Relaxed surfaces of Sr6Mg23Na (Fm-3m)

Miller indices refer to the conventional cell with roughly a = 15.0 Å. A slab's termination, or an adsorbate's site, needn't be the most stable one. Unless it was free, the lattice is the bulk crystal's, which may come from another functional.

A (100) slab (46 Mg, 2 Na and 12 Sr atoms), relaxed in r2SCAN with the first 25 atoms held:
60
Lattice="10.6363 0 0 0 10.6363 0 0 0 28.5713" pbc="T T F"
Mg 5.318 2.673 11.48
Mg 2.673 5.318 11.48
Mg 7.964 5.318 11.48
Mg 5.318 7.964 11.48
Na 0 0 13.35
Mg 5.318 0 13.35
Sr 2.384 2.384 13.35
Sr 8.252 2.384 13.35
Mg 0 5.318 13.35
Mg 5.318 5.318 13.35
Sr 2.384 8.252 13.35
Sr 8.252 8.252 13.35
Mg 5.318 2.673 15.221
Mg 2.673 5.318 15.221
Mg 7.964 5.318 15.221
Mg 5.318 7.964 15.221
Mg 3.7 0 15.967
Mg 6.936 0 15.967
Mg 0 3.7 15.967
Mg 0 6.936 15.967
Sr 0 0 16.722
Mg 2.659 2.659 17.111
Mg 7.977 2.659 17.111
Mg 2.659 7.977 17.111
Mg 7.977 7.977 17.111
Mg 2.475 0 7.917
Mg 8.161 0 7.917
Mg 0 2.475 7.917
Mg 0 8.161 7.917
Mg 5.318 1.53 8.519
Mg 1.53 5.318 8.519
Mg 9.107 5.318 8.519
Mg 5.318 9.107 8.519
Sr 5.318 5.318 9.013
Mg 2.688 2.688 9.591
Mg 7.948 2.688 9.591
Mg 2.688 7.948 9.591
Mg 7.948 7.948 9.591
Sr 0 0 10.201
Mg 3.666 0 10.805
Mg 6.97 0 10.805
Mg 0 3.666 10.805
Mg 0 6.97 10.805
Sr 5.318 5.318 17.816
Mg 5.318 1.625 18.239
Mg 1.625 5.318 18.239
Mg 9.011 5.318 18.239
Mg 5.318 9.011 18.239
Mg 2.696 0 18.937
Mg 7.94 0 18.937
Mg 0 2.696 18.937
Mg 0 7.94 18.937
Mg 0 0 20.432
Mg 5.318 0 20.811
Sr 2.939 2.939 20.846
Sr 7.697 2.939 20.846
Mg 0 5.318 20.811
Sr 2.939 7.697 20.846
Sr 7.697 7.697 20.846
Na 5.318 5.318 22.991

A (100) slab (46 Mg, 2 Na and 12 Sr atoms), relaxed in r2SCAN with the first 26 atoms held:
60
Lattice="10.6363 0 0 0 10.6363 0 0 0 30.442" pbc="T T F"
Na 0 0 13.35
Mg 5.318 0 13.35
Sr 2.384 2.384 13.35
Sr 8.252 2.384 13.35
Mg 0 5.318 13.35
Mg 5.318 5.318 13.35
Sr 2.384 8.252 13.35
Sr 8.252 8.252 13.35
Mg 5.318 2.673 15.221
Mg 2.673 5.318 15.221
Mg 7.964 5.318 15.221
Mg 5.318 7.964 15.221
Mg 3.7 0 15.967
Mg 6.936 0 15.967
Mg 0 3.7 15.967
Mg 0 6.936 15.967
Sr 0 0 16.722
Mg 2.659 2.659 17.111
Mg 7.977 2.659 17.111
Mg 2.659 7.977 17.111
Mg 7.977 7.977 17.111
Sr 5.318 5.318 17.5
Mg 5.318 1.618 18.255
Mg 1.618 5.318 18.255
Mg 9.018 5.318 18.255
Mg 5.318 9.018 18.255
Mg 10.405 7.949 7.888
Mg 7.949 10.405 7.888
Mg 5.344 1.524 8.53
Mg 1.524 5.344 8.53
Mg 9.076 5.258 8.582
Mg 5.258 9.076 8.582
Sr 5.313 5.313 8.863
Mg 7.96 2.639 9.576
Mg 7.879 7.879 9.646
Mg 2.639 7.96 9.576
Mg 2.812 2.812 9.682
Sr 0.18 0.18 9.807
Mg 3.693 0.034 10.768
Mg 0.034 3.693 10.768
Mg 10.628 7.018 10.835
Mg 7.018 10.628 10.835
Mg 5.363 2.764 11.468
Mg 7.857 5.295 11.458
Mg 2.764 5.363 11.468
Mg 5.295 7.857 11.458
Mg 2.838 0.036 18.953
Mg 0.036 2.838 18.953
Mg 10.453 7.952 19.092
Mg 7.952 10.453 19.092
Mg 0.195 0.195 20.227
Na 7.03 7.03 20.394
Sr 3.256 3.256 20.724
Sr 7.644 2.902 20.836
Sr 2.902 7.644 20.836
Mg 10.53 5.345 20.996
Mg 5.345 10.53 20.996
Mg 2.434 0.218 22.247
Mg 0.218 2.434 22.247
Sr 9.194 9.194 22.455

A (111) slab (46 Mg, 2 Na and 12 Sr atoms), relaxed in r2SCAN with the first 30 atoms held:
60
Lattice="10.6363 0 0 -5.3181 9.2113 0 0 0 32.3604" pbc="T T F"
Mg 5.318 0.016 12.064
Mg 2.673 4.598 12.064
Mg 7.964 4.598 12.064
Mg 0 6.141 12.955
Mg 0 3.07 13.144
Mg 5.318 3.07 13.144
Mg -2.659 7.676 13.144
Mg 2.659 7.676 13.144
Mg 0 0 13.334
Mg 2.673 1.543 14.224
Mg 7.964 1.543 14.224
Mg 5.318 6.125 14.224
Sr -2.384 4.764 15.54
Sr 2.384 4.764 15.54
Sr 0 8.894 15.54
Mg 0 1.868 15.976
Mg -3.7 8.277 15.976
Mg 3.7 8.277 15.976
Mg 5.318 3.07 16.385
Mg 2.659 1.535 17.487
Mg 7.977 1.535 17.487
Na 0 6.141 17.487
Mg 5.318 6.141 17.487
Mg 0 0 18.589
Mg 5.318 1.202 18.997
Mg 3.7 4.005 18.997
Mg 6.936 4.005 18.997
Sr 0 3.388 19.433
Sr -2.384 7.517 19.433
Sr 2.384 7.517 19.433
Na 0 0 7.626
Mg 0 6.141 7.997
Mg 5.318 0.081 8.922
Mg 2.729 4.565 8.922
Mg 7.907 4.565 8.922
Mg 5.318 3.07 9.995
Mg 0 4.251 10.324
Mg -1.637 7.086 10.324
Mg 1.637 7.086 10.324
Sr 2.239 1.293 10.668
Sr 8.398 1.293 10.668
Sr 5.318 6.626 10.668
Mg 2.632 1.52 20.775
Mg 8.004 1.52 20.775
Mg 5.318 6.172 20.775
Mg 5.318 3.07 21.61
Mg 5.318 0.029 21.847
Mg 2.684 4.591 21.847
Mg 7.952 4.591 21.847
Mg 0 0 21.875
Mg 0 6.141 21.885
Mg 0 3.08 22.863
Mg -2.651 7.671 22.863
Mg 2.651 7.671 22.863
Sr 3.006 1.736 24.275
Sr 7.63 1.736 24.275
Sr 5.318 5.74 24.275
Mg -1.561 5.24 24.58
Mg 1.561 5.24 24.58
Mg 0 7.943 24.58

A (110) slab (46 Mg, 2 Na and 12 Sr atoms), relaxed in r2SCAN with the first 28 atoms held:
60
Lattice="10.6363 0 0 0 15.042 0 0 0 24.4184" pbc="T T F"
Sr 2.384 7.521 10.084
Sr 8.252 7.521 10.084
Mg 0 1.871 10.346
Mg 0 13.171 10.346
Mg 2.659 3.76 10.359
Mg 7.977 3.76 10.359
Mg 5.318 5.65 10.373
Mg 5.318 9.392 10.373
Mg 2.659 11.281 10.359
Mg 7.977 11.281 10.359
Sr 2.934 0 10.634
Sr 7.702 0 10.634
Mg 0 4.904 11.4
Mg 0 10.137 11.4
Mg 0 0 13.018
Na 5.318 0 13.018
Mg 1.618 2.617 13.018
Mg 9.018 2.617 13.018
Sr 5.318 3.372 13.018
Mg 2.673 5.65 13.018
Mg 7.964 5.65 13.018
Mg 0 7.521 13.018
Mg 5.318 7.521 13.018
Mg 2.673 9.392 13.018
Mg 7.964 9.392 13.018
Sr 5.318 11.67 13.018
Mg 1.618 12.425 13.018
Mg 9.018 12.425 13.018
Na 0 7.521 6.383
Mg 3.692 4.844 7.669
Mg 6.944 4.844 7.669
Mg 3.692 10.198 7.669
Mg 6.944 10.198 7.669
Mg 2.682 1.766 7.758
Mg 7.954 1.766 7.758
Sr 0 4.117 7.787
Mg 5.318 7.521 7.793
Sr 0 10.925 7.787
Mg 2.682 13.276 7.758
Mg 7.954 13.276 7.758
Mg 0 0 7.916
Mg 5.318 0 7.897
Mg 5.318 2.612 9.343
Mg 5.318 12.43 9.343
Mg 0 4.925 14.612
Mg 0 10.117 14.612
Sr 2.884 0 15.549
Sr 7.753 0 15.549
Mg 0 2.027 15.629
Mg 2.684 3.817 15.637
Mg 7.953 3.817 15.637
Mg 5.318 5.765 15.566
Mg 5.318 9.277 15.566
Mg 2.684 11.225 15.637
Mg 7.953 11.225 15.637
Mg 0 13.015 15.629
Sr 2.272 7.521 15.998
Sr 8.364 7.521 15.998
Mg 5.318 2.614 16.435
Mg 5.318 12.428 16.435

A (210) slab (92 Mg, 4 Na and 24 Sr atoms), relaxed in r2SCAN with the first 50 atoms held:
120
Lattice="15.042 0 0 -7.521 16.8175 0 0 0 28.871" pbc="T T F"
Mg 0 5.045 11.909
Mg 7.521 5.045 11.909
Mg -3.76 13.454 11.909
Mg 3.76 13.454 11.909
Sr 0 13.802 12.082
Mg 4.904 3.51 12.42
Mg 10.137 3.51 12.42
Mg -1.871 10.927 12.737
Mg 1.871 10.927 12.737
Mg 1.871 2.51 12.754
Mg 13.171 2.51 12.754
Sr 7.521 8.583 13.243
Mg 2.617 5.557 13.443
Mg 12.425 5.557 13.443
Mg 0 0 13.59
Sr 4.149 0 13.59
Na 7.521 0 13.59
Sr 10.893 0 13.59
Mg -3.76 8.409 13.59
Mg 3.76 8.409 13.59
Mg -4.904 11.261 13.737
Mg 4.904 11.261 13.737
Sr 0 8.235 13.938
Mg 5.65 5.89 14.444
Mg 9.392 5.89 14.444
Mg -5.65 14.308 14.427
Mg 5.65 14.308 14.427
Mg -2.617 13.307 14.76
Mg 2.617 13.307 14.76
Sr 7.521 3.016 15.098
Mg 3.76 3.363 15.272
Mg 11.281 3.363 15.272
Mg 0 11.772 15.272
Mg 7.521 11.772 15.272
Sr 0 3.711 15.446
Mg -2.617 10.237 15.784
Mg 2.617 10.237 15.784
Mg 1.871 0.837 16.1
Mg 13.171 0.837 16.1
Mg 5.65 9.237 16.117
Mg 9.392 9.237 16.117
Sr 0 15.31 16.606
Mg -4.904 12.284 16.807
Mg 4.904 12.284 16.807
Na 0 6.727 16.954
Sr 3.372 6.727 16.954
Mg 7.521 6.727 16.954
Sr 11.67 6.727 16.954
Mg -3.76 15.136 16.954
Mg 3.76 15.136 16.954
Na 7.521 11.665 7.909
Mg 5.756 1.017 8.014
Mg 9.286 1.017 8.014
Mg -4.811 16.544 8.148
Mg 4.811 16.544 8.148
Sr 0 6.544 8.486
Mg 7.521 15.128 8.622
Mg 3.809 6.729 8.674
Mg 11.233 6.729 8.674
Mg 0 15.281 8.757
Sr 7.521 7.303 8.927
Mg -4.828 13.58 9.042
Mg 4.828 13.58 9.042
Mg 5.632 4.154 9.367
Mg 9.41 4.154 9.367
Mg -1.761 12.636 9.462
Mg 1.761 12.636 9.462
Sr 0 1.952 9.665
Mg 3.721 1.697 10.245
Mg 11.321 1.697 10.245
Sr -4.294 10.082 10.198
Sr 4.294 10.082 10.198
Mg -2.62 15.652 10.153
Mg 2.62 15.652 10.153
Mg 2.595 4.563 10.392
Mg 12.447 4.563 10.392
Mg 0 10.066 10.392
Sr 7.521 1.547 10.764
Mg -1.915 7.613 11.121
Mg 1.915 7.613 11.121
Mg -5.751 15.952 11.133
Mg 5.751 15.952 11.133
Mg 4.922 6.546 11.445
Mg 10.12 6.546 11.445
Sr 7.521 12.819 11.597
Mg 4.913 1.196 17.092
Mg 10.129 1.196 17.092
Sr 7.521 14.857 17.54
Mg -1.93 12.593 17.701
Mg 1.93 12.593 17.701
Mg 5.685 4.255 17.826
Mg 9.357 4.255 17.826
Mg 2.577 3.268 18.085
Mg 12.465 3.268 18.085
Mg 0 1.646 18.545
Mg -3.842 10.105 18.637
Mg 3.842 10.105 18.637
Mg 7.521 1.776 18.655
Sr 0 9.875 18.723
Sr 7.521 10.657 18.893
Mg 2.698 0.146 19.173
Mg 12.344 0.146 19.173
Mg 5.797 7.521 19.376
Mg 9.245 7.521 19.376
Mg -1.763 16.112 19.489
Mg 1.763 16.112 19.489
Mg 0 13.607 19.827
Mg 4.809 2.221 20.135
Mg 10.233 2.221 20.135
Sr 0 5.409 20.184
Mg -2.727 7.847 20.234
Mg 2.727 7.847 20.234
Sr -4.141 13.483 20.209
Sr 4.141 13.483 20.209
Mg 3.797 5.037 20.305
Mg 11.245 5.037 20.305
Sr 7.521 4.738 20.809
Mg 1.742 2.516 20.973
Mg 13.3 2.516 20.973
Na 7.521 16.219 21.178

A (311) slab (69 Mg, 3 Na and 18 Sr atoms), relaxed in r2SCAN with the first 38 atoms held:
90
Lattice="10.6363 0 0 -5.3181 17.6383 0 0 0 29.006" pbc="T T F"
Mg -1.618 15.547 12.136
Mg 1.618 15.547 12.136
Mg 2.659 0.802 12.235
Mg 7.977 0.802 12.235
Mg 0 9.621 12.235
Mg 5.318 9.621 12.235
Mg 1.618 3.695 12.334
Mg 9.018 3.695 12.334
Mg 0 6.43 12.799
Sr 5.318 3.373 13.017
Sr -2.934 12.275 13.486
Sr 2.934 12.275 13.486
Mg 0 1.256 13.714
Mg 5.318 7.042 13.912
Mg -2.646 8.823 13.927
Mg 2.646 8.823 13.927
Mg 5.318 0.008 13.95
Mg 2.659 5.612 14.503
Mg 7.977 5.612 14.503
Mg 0 14.431 14.503
Na 5.318 14.431 14.503
Mg 2.673 2.401 15.079
Mg 7.964 2.401 15.079
Mg 0 4.183 15.094
Mg 0 11.216 15.056
Mg 5.318 9.969 15.292
Sr -2.934 16.588 15.52
Sr 2.934 16.588 15.52
Sr 0 7.852 15.989
Mg 5.318 4.794 16.207
Mg 3.7 7.53 16.672
Mg 6.936 7.53 16.672
Mg 0 1.603 16.771
Mg 5.318 1.603 16.771
Mg -2.659 10.423 16.771
Mg 2.659 10.423 16.771
Mg -1.618 13.316 16.87
Mg 1.618 13.316 16.87
Na 5.112 6.231 7.653
Mg 5.297 0.079 7.916
Mg 3.761 11.588 7.935
Mg 2.558 8.731 8.012
Mg 6.868 11.629 7.999
Sr 0.013 11.422 8.35
Mg 5.33 14.418 8.462
Sr 3.11 2.793 9.108
Sr 7.5 2.796 9.103
Mg 5.335 9.239 9.207
Mg 0.004 15.057 9.44
Mg -2.714 16.772 9.361
Mg 2.7 16.788 9.381
Mg 0.019 7.996 9.658
Mg 0.003 4.834 9.96
Mg -2.628 13.591 9.959
Mg 2.645 13.606 9.95
Mg -0.009 1.59 10.501
Mg -2.573 10.308 10.536
Mg 2.594 10.371 10.629
Mg 5.309 12.194 10.687
Mg 5.318 0.313 10.842
Sr 3.123 6.777 10.968
Sr 7.512 6.769 10.959
Sr 5.319 15.87 11.538
Mg 0.005 12.776 11.625
Mg 0.004 16.111 17.345
Sr 5.319 12.966 17.539
Sr 2.193 4.476 18.049
Sr 8.44 4.466 18.039
Mg 0 10.953 18.336
Mg 5.306 16.667 18.342
Mg 7.921 0.872 18.373
Mg 5.315 9.469 18.357
Mg 2.739 0.93 18.464
Mg 5.332 6.346 19.034
Mg -2.602 15.327 19.031
Mg 2.612 15.322 19.039
Mg 5.337 3.228 19.352
Mg -2.627 12.202 19.637
Mg 2.626 12.194 19.635
Mg 0.003 13.842 19.556
Mg 0.019 2.008 19.803
Sr -2.322 8.544 19.911
Sr 2.31 8.55 19.921
Mg 5.311 14.453 20.606
Sr 0.019 17.457 20.635
Mg 5.313 11.259 20.69
Mg 7.885 2.515 21.004
Mg -3.785 17.245 21.009
Mg 3.765 17.296 21.087
Na -0.221 5.047 21.334

A (331) slab (69 Mg, 3 Na and 18 Sr atoms), relaxed in r2SCAN with the first 35 atoms held:
90
Lattice="10.6363 0 0 5.3181 23.1813 0 0 0 25.7526" pbc="T T F"
Mg 5.318 9.754 11.002
Mg 7.964 21.36 10.985
Mg 13.309 21.36 10.985
Sr 2.384 7.867 11.151
Sr 8.252 7.867 11.151
Mg 5.318 2.918 11.53
Sr 5.318 19.143 11.508
Mg 9.018 18.408 11.681
Mg 12.254 18.408 11.681
Mg 10.636 10.716 11.832
Mg 5.318 6.113 11.861
Mg 2.659 4.27 12.281
Mg 7.977 4.27 12.281
Na 5.318 15.861 12.281
Mg 10.636 15.861 12.281
Mg 10.636 2.428 12.702
Mg 10.636 21.006 12.731
Mg 9.018 13.314 12.881
Mg 12.254 13.314 12.881
Mg 10.636 5.623 13.032
Sr 5.318 12.579 13.055
Sr 2.934 0.673 13.412
Sr 7.702 0.673 13.412
Mg 2.673 10.361 13.577
Mg 7.964 10.361 13.577
Mg 5.318 21.967 13.56
Mg 5.318 8.54 14.007
Mg 10.636 8.54 14.007
Mg 7.977 20.131 14.007
Mg 13.295 20.131 14.007
Mg 2.673 6.72 14.436
Mg 7.964 6.72 14.436
Mg 10.636 18.295 14.453
Sr 7.702 16.408 14.602
Sr 13.57 16.408 14.602
Na 8.22 6.983 7.284
Sr 8.278 22.577 7.778
Mg 3.78 9.918 8.28
Mg 6.887 9.915 8.266
Sr 10.637 10.387 8.292
Mg 5.319 17.615 8.356
Mg 5.222 2.229 8.485
Mg 5.22 20.837 8.673
Mg 7.958 18.994 8.833
Mg 13.303 18.897 8.904
Mg 5.297 7.332 8.965
Mg 5.331 12.448 9.307
Mg 10.634 17.215 9.28
Mg 6.903 4.685 9.41
Mg 3.707 4.759 9.43
Sr 10.612 4.208 9.636
Mg 10.609 20.274 9.612
Sr 13.545 15.237 9.733
Sr 7.727 15.271 9.748
Mg 7.936 1.69 10.098
Mg 2.644 1.87 10.198
Mg 10.632 13.417 10.243
Mg 13.283 11.585 10.55
Mg 10.607 23.176 10.549
Mg 0.057 0.08 10.635
Mg 7.988 11.595 10.568
Sr 5.312 4.231 14.949
Mg 10.636 11.463 14.976
Mg 1.581 3.773 15.089
Mg 9.039 3.765 15.079
Mg 5.309 19.239 15.282
Mg 10.638 14.547 15.566
Mg 10.621 1.167 15.728
Mg 7.937 12.771 15.747
Mg 13.338 12.775 15.746
Mg 5.325 10.855 16.071
Mg 10.638 6.397 16.175
Sr 10.625 21.298 16.397
Mg 6.913 21.777 16.37
Mg 14.332 21.781 16.38
Mg 5.32 14.106 16.469
Mg 5.322 7.318 16.796
Sr 2.289 9.211 16.91
Sr 8.357 9.215 16.917
Mg 7.981 18.829 16.973
Mg 13.286 18.823 16.982
Mg 10.633 17.194 17.194
Mg 2.782 5.494 17.312
Mg 7.865 5.485 17.332
Mg 5.315 16.994 17.278
Na 3.013 1.743 17.404
Sr 7.583 1.763 17.669
Mg 10.635 3.798 17.701
Mg 8.097 15.4 17.66
Mg 13.172 15.399 17.658

A (310) slab (115 Mg, 5 Na and 30 Sr atoms), relaxed in r2SCAN with the first 54 atoms held:
150
Lattice="15.042 0 0 0 23.7835 0 0 0 26.5802" pbc="T T F"
Mg 5.65 4.745 11.286
Mg 9.392 4.745 11.286
Mg 3.76 10.703 11.28
Mg 11.281 10.703 11.28
Mg 1.871 16.66 11.274
Mg 13.171 16.66 11.274
Mg 3.76 22.594 11.28
Mg 11.281 22.594 11.28
Sr 0 22.963 11.402
Mg 4.904 7.859 11.537
Mg 10.137 7.859 11.537
Sr 7.521 10.58 11.648
Mg 4.904 15.717 11.745
Mg 10.137 15.717 11.745
Na 0 2.378 12.469
Sr 3.372 2.378 12.469
Mg 7.521 2.378 12.469
Sr 11.67 2.378 12.469
Mg 1.871 8.33 12.481
Mg 13.171 8.33 12.481
Mg 0 14.27 12.469
Mg 7.521 14.27 12.469
Mg 1.871 20.21 12.457
Mg 13.171 20.21 12.457
Mg 4.904 12.823 13.192
Mg 10.137 12.823 13.192
Sr 7.521 17.961 13.289
Mg 4.904 20.682 13.4
Mg 10.137 20.682 13.4
Sr 0 5.577 13.535
Mg 5.65 0.012 13.652
Mg 9.392 0.012 13.652
Mg 3.76 5.946 13.658
Mg 11.281 5.946 13.658
Mg 1.871 11.88 13.664
Mg 13.171 11.88 13.664
Mg 3.76 17.838 13.658
Mg 11.281 17.838 13.658
Sr 7.521 6.315 13.781
Mg 2.617 14.994 13.916
Mg 12.425 14.994 13.916
Sr 0 17.715 14.027
Mg 2.617 22.852 14.124
Mg 12.425 22.852 14.124
Mg 5.65 3.562 14.835
Mg 9.392 3.562 14.835
Mg 0 9.513 14.847
Sr 4.149 9.513 14.847
Na 7.521 9.513 14.847
Sr 10.893 9.513 14.847
Mg 0 21.405 14.847
Mg 7.521 21.405 14.847
Mg 5.65 15.465 14.859
Mg 9.392 15.465 14.859
Na 0 9.064 7.244
Na 7.521 20.203 7.581
Mg 1.714 6.01 7.884
Mg 13.328 6.01 7.884
Sr 3.359 11.885 7.861
Sr 11.683 11.885 7.861
Mg 0 23.465 8.028
Mg 7.521 23.667 8.009
Mg 7.521 11.862 8.234
Mg 1.667 17.931 8.186
Mg 13.375 17.931 8.186
Sr 7.521 3.739 8.427
Mg 4.823 22.255 8.473
Mg 10.219 22.255 8.473
Mg 4.804 6.376 8.689
Mg 10.238 6.376 8.689
Sr 0 14.802 8.737
Mg 5.769 9.375 8.884
Mg 9.273 9.375 8.884
Mg 3.685 15.528 8.901
Mg 11.357 15.528 8.901
Mg 3.753 3.53 8.961
Mg 11.289 3.53 8.961
Mg 1.901 21.155 8.993
Mg 13.141 21.155 8.993
Sr 0 3.253 9.086
Sr 7.521 15.922 9.08
Mg 2.618 0.673 9.19
Mg 12.424 0.673 9.19
Mg 2.702 8.586 9.338
Mg 12.34 8.586 9.338
Mg 5.675 1.173 10.143
Mg 9.367 1.173 10.143
Mg 7.521 7.03 10.078
Mg 0 7.213 10.191
Mg 5.596 13.183 10.162
Mg 9.446 13.183 10.162
Sr 4.473 18.985 10.175
Sr 10.569 18.985 10.175
Mg 0 19.084 10.409
Sr 0 10.908 10.66
Mg 2.565 5.659 10.848
Mg 12.477 5.659 10.848
Mg 2.617 13.563 11.046
Mg 12.425 13.563 11.046
Sr 7.521 21.963 11.098
Sr 0 1.306 15.544
Mg 2.599 19.98 15.511
Mg 12.443 19.98 15.511
Mg 2.586 4.065 15.706
Mg 12.456 4.065 15.706
Sr 7.521 12.707 15.765
Mg 1.804 7.213 16.032
Mg 13.238 7.213 16.032
Mg 3.766 13.081 15.969
Mg 11.276 13.081 15.969
Mg 5.604 18.981 15.987
Mg 9.438 18.981 15.987
Mg 3.766 1.196 16.061
Mg 11.276 1.196 16.061
Sr 0 13.747 16.221
Mg 4.919 22.114 16.267
Mg 10.123 22.114 16.267
Mg 4.956 6.271 16.489
Mg 10.086 6.271 16.489
Sr 7.521 1.023 16.597
Mg 7.521 4.658 17.094
Mg 1.764 10.777 17.107
Mg 13.278 10.777 17.107
Mg 7.521 16.661 17.055
Mg 1.869 22.669 17.247
Mg 13.173 22.669 17.247
Mg 0 4.833 17.25
Sr 3.224 16.65 17.265
Sr 11.818 16.65 17.265
Mg 4.838 3.435 17.882
Mg 10.204 3.435 17.882
Mg 5.079 11.151 18.002
Mg 9.963 11.151 18.002
Sr 0 19.596 18.087
Mg 1.793 2.418 18.233
Mg 13.249 2.418 18.233
Sr 7.521 8.248 18.239
Mg 5.803 14.241 18.23
Mg 9.239 14.241 18.23
Mg 3.659 8.48 18.261
Mg 11.383 8.48 18.261
Mg 3.705 20.211 18.275
Mg 11.337 20.211 18.275
Sr 7.521 20.456 18.428
Mg 2.684 5.569 18.548
Mg 12.358 5.569 18.548
Mg 2.739 13.281 18.76
Mg 12.303 13.281 18.76
Sr 0 8.2 18.899
Na 0 15.37 19.668

A (211) slab (92 Mg, 4 Na and 24 Sr atoms), relaxed in r2SCAN with the first 44 atoms held:
120
Lattice="10.6363 0 0 0 26.0535 0 0 0 27.4135" pbc="T T F"
Mg 0 20.201 11.436
Mg 3.7 11.516 11.705
Mg 6.936 11.516 11.705
Sr 0 11.08 12.321
Mg 0 1.08 12.623
Mg 0 4.342 12.639
Na 5.318 4.342 12.639
Mg 5.318 8.874 12.639
Mg 5.318 14.129 12.639
Mg 0 17.369 12.639
Mg 5.318 17.369 12.639
Mg 5.318 20.609 12.639
Mg 5.318 25.864 12.639
Mg 0 7.604 12.654
Sr 0 23.658 12.956
Mg 3.7 23.222 13.573
Mg 6.936 23.222 13.573
Mg 0 14.537 13.841
Sr 2.934 6.289 14.015
Sr 7.702 6.289 14.015
Mg 2.659 0 14.174
Mg 7.977 0 14.174
Mg 2.646 9.765 14.182
Mg 7.991 9.765 14.182
Mg 2.659 13.027 14.174
Mg 7.977 13.027 14.174
Mg 2.673 16.289 14.166
Mg 7.964 16.289 14.166
Sr 2.384 19.765 14.333
Sr 8.252 19.765 14.333
Mg 5.318 11.516 14.507
Mg 1.618 2.832 14.775
Mg 9.018 2.832 14.775
Sr 5.318 2.396 15.392
Mg 0 0.19 15.709
Mg 0 5.444 15.709
Mg 0 8.685 15.709
Mg 5.318 8.685 15.709
Mg 0 11.925 15.709
Mg 0 17.179 15.709
Mg 5.318 18.449 15.693
Na 0 21.711 15.709
Mg 5.318 21.711 15.709
Mg 5.318 24.973 15.725
Na 0 14.902 7.572
Mg 0 5.86 7.806
Sr 2.938 23.544 7.925
Sr 7.698 23.544 7.925
Mg 2.658 4.315 8.128
Mg 7.978 4.315 8.128
Mg 2.571 7.576 8.149
Mg 8.065 7.576 8.149
Mg 2.537 1.129 8.265
Mg 8.1 1.129 8.265
Mg 2.787 17.242 8.301
Mg 7.849 17.242 8.301
Mg 5.318 2.797 8.501
Sr 2.202 11.243 8.455
Sr 8.434 11.243 8.455
Mg 1.586 20.146 8.633
Mg 9.051 20.146 8.633
Sr 5.318 19.84 9.116
Mg 0 3.075 9.378
Mg 5.318 25.978 9.438
Mg 5.318 9.758 9.518
Mg 0 17.61 9.549
Mg 0 8.494 9.573
Mg 5.318 13.067 9.573
Mg 0 22.717 9.627
Mg 0 25.884 9.653
Sr 5.318 6.252 9.822
Mg 5.318 16.224 9.759
Mg 1.612 5.815 10.55
Mg 9.024 5.815 10.55
Mg 5.318 23.227 10.762
Sr 2.203 14.813 10.914
Sr 8.433 14.813 10.914
Mg 2.662 8.682 11.117
Mg 7.975 8.682 11.117
Mg 2.682 21.671 11.096
Mg 7.954 21.671 11.096
Mg 2.652 24.955 11.094
Mg 7.985 24.955 11.094
Mg 2.709 18.407 11.161
Mg 7.927 18.407 11.161
Sr 2.931 2.403 11.297
Sr 7.705 2.403 11.297
Sr 5.318 14.892 16.095
Mg 1.635 14.52 16.612
Mg 9.002 14.52 16.612
Mg 5.318 5.85 16.742
Mg 2.622 4.447 17.249
Mg 8.014 4.447 17.249
Sr 2.365 23.797 17.202
Sr 8.271 23.797 17.202
Mg 2.565 7.724 17.261
Mg 8.072 7.724 17.261
Mg 2.658 17.381 17.273
Mg 7.978 17.381 17.273
Mg 2.672 1.284 17.406
Mg 7.964 1.284 17.406
Mg 0 2.917 17.488
Sr 3.137 11.262 17.505
Sr 7.499 11.262 17.505
Mg 3.638 20.303 17.839
Mg 6.998 20.303 17.839
Mg 0 9.801 18.456
Sr 0 19.61 18.536
Mg 5.318 26.043 18.464
Mg 0 16.044 18.623
Mg 5.318 22.808 18.647
Mg 0 0.158 18.686
Mg 5.318 3.266 18.657
Mg 5.318 8.531 18.724
Mg 0 12.897 18.674
Mg 5.318 17.824 18.715
Sr 0 6.207 19.201
Mg 3.779 5.99 19.538
Mg 6.858 5.99 19.538
Na 5.318 14.586 19.739
